Relaxed crystal structures

Y4RhAl (F-43m), relaxed in r2SCAN:
{"group": "F-43m", "cell": {"a": 13.52}, "sites": [["Y", "16e", 0.1015, 0.1015, 0.1015], ["Y", "24f", 0.3126, 0, 0], ["Y", "24g", 0.5574, 0.25, 0.25], ["Rh", "16e", 0.8921, 0.8921, 0.8921], ["Al", "16e", 0.3275, 0.3275, 0.3275]]}

Sc6Rh7Al16 (Fm-3m), relaxed in r2SCAN:
{"group": "Fm-3m", "cell": {"a": 12.3}, "sites": [["Sc", "24e", 0.2949, 0, 0], ["Rh", "4a", 0, 0, 0], ["Rh", "24d", 0, 0.25, 0.25], ["Al", "32f", 0.1197, 0.1197, 0.1197], ["Al", "32f", 0.3327, 0.3327, 0.3327]]}

CeRhAl (Pnma), relaxed in r2SCAN:
{"group": "Pnma", "cell": {"a": 7.108, "b": 4.236, "c": 15.767}, "sites": [["Ce", "4c", 0.026, 0.25, 0.2201], ["Ce", "4c", 0.1536, 0.25, 0.4403], ["Rh", "4c", 0.2114, 0.25, 0.0777], ["Rh", "4c", 0.2664, 0.25, 0.8174], ["Al", "4c", 0.0069, 0.25, 0.9392], ["Al", "4c", 0.1481, 0.25, 0.6499]]}

Hf6Rh7Al16 (Fm-3m), relaxed in PBEsol:
{"group": "Fm-3m", "cell": {"a": 12.184}, "sites": [["Hf", "24e", 0.3146, 0, 0], ["Rh", "4a", 0, 0, 0], ["Rh", "24d", 0, 0.25, 0.25], ["Al", "32f", 0.1194, 0.1194, 0.1194], ["Al", "32f", 0.3375, 0.3375, 0.3375]]}

TcRhAl2 (Fm-3m), relaxed in r2SCAN:
{"group": "Fm-3m", "cell": {"a": 6.006}, "sites": [["Tc", "4a", 0, 0, 0], ["Rh", "4b", 0.5, 0.5, 0.5], ["Al", "8c", 0.25, 0.25, 0.25]]}

TmRhAl (Pnma), relaxed in r2SCAN:
{"group": "Pnma", "cell": {"a": 6.75, "b": 4.139, "c": 7.884}, "sites": [["Tm", "4c", 0.0367, 0.25, 0.1783], ["Rh", "4c", 0.2626, 0.25, 0.8762], ["Al", "4c", 0.1352, 0.25, 0.5588]]}

Rh2Al9 (P21/c), relaxed in r2SCAN:
{"group": "P2_1/c", "cell": {"a": 6.322, "b": 6.423, "c": 8.677, "beta": 95.14}, "sites": [["Rh", "4e", 0.2638, 0.1229, 0.8313], ["Al", "2a", 0, 0, 0], ["Al", "4e", 0.0966, 0.7121, 0.2264], ["Al", "4e", 0.2133, 0.1065, 0.5396], ["Al", "4e", 0.3883, 0.6956, 0.4965], ["Al", "4e", 0.4018, 0.0225, 0.2698]]}
